Relaxed structures: I-42d CdSnAs2(110) on I-42d CuInTe2(110)

1 cell of CdSnAs2(110) on 1 of CuInTe2(110), with [1-11] along [1-11]; the film is strained by +3.5% and +1.4% in the plane and −2.0% along its normal. The learned potential PET-MAD placed the film on the substrate, for up to three pairs of terminations. DFT then relaxed up to 6 Å on each side of the interface, with the rest of the substrate held and the rest of the film rigid, and the same atoms of each slab alone.

The interface (22 As, 11 Cd, 11 Cu, 11 In, 11 Sn and 22 Te atoms), relaxed in r2SCAN+rVV10:
88
Lattice="7.5997 0 0 -2.5272 7.1672 0 0 0 60.48" pbc="T T F"
Te 2.294 6.181 7.323
Te -0.016 2.795 7.434
Cu 2.158 3.858 8.243
In 7.072 0.182 8.257
Cu 1.48 7.069 9.587
Te 3.759 2.514 9.651
In -1.269 3.646 9.782
Te -1.065 6.421 9.952
Te 2.629 6.36 11.803
Cu -2.525 7.165 11.939
In 2.54 3.551 11.957
Te -0.084 2.565 12.106
Te -1.348 6.149 14
In 3.8 0 14.151
Cu -1.264 3.584 14.151
Te 3.889 2.81 14.301
Te 0.089 2.81 16.195
In 0 0 16.346
Cu 2.536 3.584 16.346
Te 2.452 6.149 16.496
Te 3.715 2.565 18.391
Cu 3.8 0 18.541
In -1.264 3.584 18.541
Te -1.174 6.394 18.691
Te 2.625 6.394 20.586
Cu 0 0 20.736
In 2.536 3.584 20.736
Te -0.084 2.565 20.886
Te -1.348 6.149 22.781
In 3.8 0 22.931
Cu -1.264 3.584 22.931
Te 3.889 2.81 23.082
Te 0.103 2.799 24.94
Cu 2.541 3.597 25.114
In -2.513 7.156 25.137
Te 2.452 6.161 25.286
Te 3.723 2.57 27.143
In -1.264 3.591 27.249
Cu 1.286 7.16 27.35
Te -1.184 6.388 27.501
Te 2.617 6.372 29.407
Te -0.015 2.541 29.524
In 2.632 3.521 29.557
Cu -2.492 7.119 29.612
As -1.334 6.345 31.517
Sn 3.711 0.061 31.717
As 3.819 2.675 31.698
Cd 6.263 3.696 31.801
Sn 7.582 0.007 33.711
As 0.016 2.665 33.81
Cd 2.512 3.608 33.792
As 2.549 6.282 33.751
As -1.277 6.259 35.839
Cd 3.775 0.018 35.889
As 3.831 2.705 35.908
Sn 6.329 3.602 35.893
Cd -0.008 0.022 37.999
As 0.033 2.706 37.985
Sn 2.531 3.603 38.001
As 2.545 6.254 38.014
Sn 3.794 0.019 40.119
As 3.81 2.67 40.106
Cd -1.271 3.606 40.121
As -1.232 6.29 40.136
Sn -0.005 0.019 42.243
Cd 2.528 3.606 42.241
As 2.569 6.29 42.226
As 0.009 2.67 42.255
As -1.253 6.253 44.348
Cd 3.793 0.023 44.362
As 3.831 2.707 44.377
Sn -1.269 3.603 44.36
Cd -0.008 0.022 46.482
As 0.033 2.706 46.468
Sn 2.531 3.603 46.484
As 2.545 6.254 46.497
Sn 3.777 0.007 48.594
As 3.798 2.674 48.612
Cd 6.317 3.621 48.573
As -1.262 6.298 48.607
Sn 7.562 0.044 50.739
As 0.06 2.703 50.723
As 2.552 6.263 50.7
Cd 2.607 3.579 50.848
Sn 5.915 3.762 52.341
Cd 3.468 0.356 52.358
As -1.424 6.314 52.928
As 3.713 2.841 53.17

The strained slab of I-42d CdSnAs2(110) alone (22 As, 11 Cd and 11 Sn atoms), relaxed in r2SCAN+rVV10:
44
Lattice="7.5997 0 0 -2.5272 7.1672 0 0 0 35.84" pbc="T T F"
As 3.64 2.726 6.971
As -1.341 6.424 7.258
Cd 5.886 3.798 7.812
Sn 3.492 0.365 7.865
Cd 2.58 3.507 9.302
Sn 7.558 0.038 9.434
As 2.567 6.217 9.428
As 0.014 2.691 9.472
As -1.283 6.276 11.544
Cd 3.767 0.024 11.578
As 3.826 2.726 11.558
Sn -1.262 3.617 11.575
Cd -0.009 0.025 13.679
As 0.033 2.709 13.665
Sn 2.531 3.606 13.681
As 2.545 6.257 13.694
Sn 3.794 0.022 15.799
As 3.81 2.673 15.786
Cd -1.271 3.61 15.801
As -1.233 6.294 15.816
Sn -0.005 0.023 17.923
As 0.008 2.673 17.935
Cd 2.527 3.609 17.921
As 2.569 6.293 17.907
Cd 3.792 0.026 20.043
Sn -1.27 3.606 20.041
As -1.254 6.256 20.028
As 3.831 2.71 20.058
As 0.033 2.709 22.148
Cd -0.009 0.025 22.162
Sn 2.531 3.606 22.164
As 2.545 6.257 22.177
Sn 3.777 0.01 24.274
As 3.798 2.678 24.293
Cd 6.317 3.624 24.254
As -1.262 6.302 24.288
Sn 7.562 0.048 26.419
As 0.059 2.706 26.403
As 2.552 6.266 26.38
Cd 2.607 3.582 26.528
Cd 3.467 0.359 28.038
Sn 5.914 3.765 28.021
As -1.424 6.317 28.608
As 3.713 2.845 28.85
